Relaxed structures: Im-3m W(110) on Immm Sr2PdO3(001)

4 cells of W(110) on 2 of Sr2PdO3(001), with [1-1-1] along [110]; the film is strained by +3.1% and −3.5% in the plane and +0.2% along its normal. The learned potential PET-MAD placed the film on the substrate, for up to three pairs of terminations. DFT then relaxed up to 6 Å on each side of the interface, with the rest of the substrate held and the rest of the film rigid, and the same atoms of each slab alone.

The interface (O24Pd8Sr16W24), relaxed in r2SCAN+rVV10:
72
Lattice="3.5184 3.9924 0 -3.5184 3.9924 0 0 0 50.4" pbc="T T F"
O -1.757 1.996 6.763
O -1.757 5.989 6.763
Sr -0.003 3.991 6.902
Sr 3.515 3.991 6.902
O -1.766 3.991 8.719
O 1.753 3.991 8.719
Pd -1.757 1.994 8.801
Pd -1.757 5.987 8.801
Sr -0.003 3.992 10.665
Sr 3.516 3.992 10.665
O -1.758 1.995 10.85
O -1.758 5.987 10.85
O 0 0 13.129
O 0 3.992 13.129
Sr -1.759 1.996 13.299
Sr 1.759 1.996 13.299
Pd 0 0 15.178
O 0 1.996 15.178
Pd 0 3.992 15.178
O 0 5.989 15.178
Sr -1.759 1.996 17.057
Sr 1.759 1.996 17.057
O 0 0 17.227
O 0 3.992 17.227
O -1.759 1.996 19.518
O 1.759 1.996 19.518
Sr 0 0 19.688
Sr 0 3.993 19.688
Pd -1.759 1.996 21.567
Pd 1.759 1.996 21.567
O -1.759 3.992 21.567
O 1.759 3.992 21.567
Sr 0 0 23.447
Sr 0 3.992 23.447
O -1.759 1.996 23.616
O 1.759 1.996 23.616
O 0.006 4.011 25.916
O 0.005 7.967 25.916
Sr 1.77 2.012 26.058
Sr 1.762 5.973 26.059
O 0.012 1.997 27.945
Pd -3.437 4.004 27.994
Pd -0.061 3.982 27.994
O 0.014 5.989 27.996
Sr 1.788 2.084 29.704
Sr 1.758 5.904 29.705
O 0.192 0.242 30.311
O -0.157 3.751 30.311
W 0.356 0.41 32.251
W -0.319 3.584 32.252
W 1.395 5.553 32.757
W -1.357 6.426 32.757
W 0.02 1.997 34.816
W -2.598 3.017 34.803
W 1.779 3.994 34.794
W -0.881 4.97 34.803
W -0.414 3.493 37.038
W -3.063 4.494 37.038
W 1.334 5.49 37.043
W -1.293 6.49 37.043
W 0.021 1.997 39.276
W -2.618 2.995 39.276
W 1.78 3.993 39.276
W -0.859 4.992 39.276
W -0.418 3.493 41.509
W -3.057 4.491 41.509
W 1.341 5.489 41.509
W -1.298 6.487 41.509
W 0.02 1.994 43.662
W -2.618 2.992 43.662
W 1.78 3.99 43.662
W -0.859 4.988 43.662

The strained slab of Im-3m W(110) alone (W24), relaxed in r2SCAN+rVV10:
24
Lattice="3.5184 3.9924 0 -3.5184 3.9924 0 0 0 25.6" pbc="T T F"
W -0.412 3.496 7.278
W -3.05 4.494 7.278
W 1.347 5.492 7.278
W -1.292 6.49 7.278
W 0.027 2 9.438
W -2.611 2.998 9.438
W 1.787 3.996 9.438
W -0.852 4.994 9.438
W -0.412 3.497 11.687
W -3.051 4.495 11.687
W 1.347 5.493 11.687
W -1.292 6.491 11.687
W 0.027 2 13.922
W -2.611 2.998 13.922
W 1.787 3.996 13.922
W -0.852 4.995 13.922
W -0.411 3.496 16.154
W -3.05 4.494 16.154
W 1.348 5.492 16.154
W -1.291 6.49 16.154
W 0.027 1.997 18.308
W -2.612 2.995 18.308
W 1.786 3.993 18.308
W -0.853 4.991 18.308
